Relaxed structures: Hg0.1875Zn0.8125S/ZnS0.375Te0.625 on GaAs(001)

Each layer is strained to the substrate's lattice, and an alloy is one quasirandom cell.

Bulk Hg0.1875Zn0.8125S, strained in its (001) plane (Hg0.1875Zn0.8125S), relaxed in r2SCAN+rVV10:
{"group": "Pmm2", "cell": {"a": 7.992, "b": 7.992, "c": 10.448}, "sites": [["Hg", "1a", 0, 0, 0.0626], ["Hg", "1a", 0, 0, 0.5651], ["Hg", "1b", 0, 0.5, 0.5648], ["S", "2e", 0.2658, 0, 0.6989], ["S", "2e", 0.2675, 0, 0.1948], ["S", "2f", 0.2518, 0.5, 0.1844], ["S", "2f", 0.2677, 0.5, 0.6952], ["S", "2g", 0, 0.2497, 0.4146], ["S", "2g", 0, 0.2657, 0.9266], ["S", "2h", 0.5, 0.2502, 0.9434], ["S", "2h", 0.5, 0.2513, 0.4398], ["Zn", "1b", 0, 0.5, 0.0618], ["Zn", "1c", 0.5, 0, 0.0621], ["Zn", "1c", 0.5, 0, 0.5632], ["Zn", "1d", 0.5, 0.5, 0.0633], ["Zn", "1d", 0.5, 0.5, 0.5609], ["Zn", "4i", 0.2575, 0.2525, 0.816], ["Zn", "4i", 0.2587, 0.2532, 0.3092]]}

Bulk ZnS0.375Te0.625, strained in its (001) plane (6 S, 10 Te and 16 Zn atoms), relaxed in r2SCAN+rVV10:
32
Lattice="7.9917 0 0 0 7.9917 0 0 0 11.9816" pbc="T T T"
Zn 3.851 0.152 0.795
Zn 3.852 3.843 0.796
Zn 0.187 0.019 0.988
Zn 0.186 3.976 0.988
Te 5.954 0.05 2.322
S 2.076 0.052 2.346
S 2.076 3.945 2.346
Te 5.953 3.946 2.323
Zn 2.13 5.995 3.576
Zn 2.031 1.999 3.735
Zn 5.803 5.995 3.849
Zn 5.986 1.998 4.005
S 0.065 1.998 5.123
S 3.902 5.995 5.146
S 3.941 1.999 5.161
Te 0.04 5.994 5.163
Zn 3.968 4.007 6.43
Zn 3.968 7.984 6.43
Zn 0.022 0.193 6.587
Zn 0.022 3.802 6.587
Te 5.946 0.055 8.143
Te 5.946 3.943 8.144
Te 2.045 0.054 8.152
Te 2.045 3.937 8.151
Zn 1.974 5.99 9.665
Zn 6.01 5.995 9.719
Zn 2.166 1.996 9.845
Zn 5.795 1.999 9.895
Te 0.026 1.998 11.308
S 3.94 1.998 11.335
Te 0.039 5.994 11.347
Te 3.956 5.993 11.304

A superlattice of the two layers (4 Hg, 35 S, 13 Te and 44 Zn atoms), relaxed in r2SCAN:
96
Lattice="7.9917 0 0 0 7.9917 0 0 0 33.661" pbc="T T T"
Zn 3.959 0.015 0.457
Zn 3.959 3.975 0.457
Hg 0.032 0.058 0.61
Zn 0.035 3.857 0.626
S 5.939 3.967 1.797
S 5.812 0.014 1.902
S 2.053 3.966 1.868
S 2.183 0.016 1.975
Zn 5.917 5.968 3.111
Zn 2.088 2.017 3.202
Zn 5.898 2.016 3.151
Zn 2.072 5.967 3.151
S 7.979 1.994 4.276
S 7.982 5.989 4.257
S 4.005 5.978 4.538
S 4.006 2.006 4.583
Zn 3.998 4.006 5.844
Hg 0.001 3.998 5.868
Hg 0 7.981 5.866
Zn 3.999 7.977 5.862
S 2.141 3.998 7.268
S 5.854 3.997 7.261
S 2.126 7.986 7.301
S 5.868 7.987 7.296
Zn 5.924 2.016 8.537
Zn 5.923 5.973 8.538
Zn 2.073 2.015 8.554
Zn 2.074 5.974 8.561
S 7.985 2.123 9.701
S 7.984 5.87 9.697
S 4.011 1.995 9.924
S 4.012 5.994 9.926
Zn 7.974 4.003 11.116
Hg 7.96 7.989 11.123
Zn 4.022 3.995 11.208
Zn 4.022 7.99 11.21
S 1.978 4.002 12.41
S 6.024 4 12.497
S 2.1 7.986 12.528
S 5.894 7.988 12.622
Zn 1.992 2.028 13.703
Zn 2.018 5.964 13.732
Zn 6.009 2.028 13.83
Zn 6.006 5.964 13.854
S 3.938 2.026 15.026
S 0.068 2.006 15.055
S 0.075 5.989 15.064
S 3.95 5.969 15.075
Zn 3.853 0.029 16.293
Zn 3.852 3.969 16.345
Zn 0.171 0.003 16.355
Zn 0.171 3.998 16.368
S 2.034 0.028 17.794
Te 5.981 0.034 17.782
S 2.025 3.975 17.818
Te 5.988 3.976 17.808
Zn 2.102 6.006 19.078
Zn 2.021 1.996 19.188
Zn 5.843 6.011 19.359
Zn 5.991 1.997 19.463
S 0.061 1.998 20.622
S 3.94 2.006 20.634
S 3.911 6.006 20.632
Te 0.05 5.999 20.71
Zn 3.965 0.007 21.939
Zn 3.966 4.013 21.94
Zn 0.02 0.205 22.115
Zn 0.021 3.796 22.115
Te 2.046 0.061 23.686
Te 5.941 0.066 23.675
Te 2.047 3.938 23.692
Te 5.941 3.946 23.681
Zn 1.974 5.998 25.218
Zn 6.009 6.007 25.262
Zn 2.155 1.993 25.406
Zn 5.795 2.002 25.45
Te 0.021 1.996 26.892
S 3.938 1.987 26.898
Te 0.035 6 26.915
Te 3.958 6.009 26.869
Zn 3.85 3.842 28.329
Zn 3.858 0.156 28.384
Zn 0.181 0.015 28.569
Zn 0.18 3.984 28.555
S 2.076 0.059 29.944
Te 5.953 0.056 29.941
S 2.09 3.944 29.901
Te 5.93 3.939 29.886
Zn 2.186 5.983 31.161
Zn 2.026 2.023 31.353
Zn 5.744 5.973 31.439
Zn 5.98 2.024 31.628
S 0.067 2.109 32.728
Te 0.038 5.866 32.652
S 3.934 1.997 32.809
S 3.894 5.991 32.814
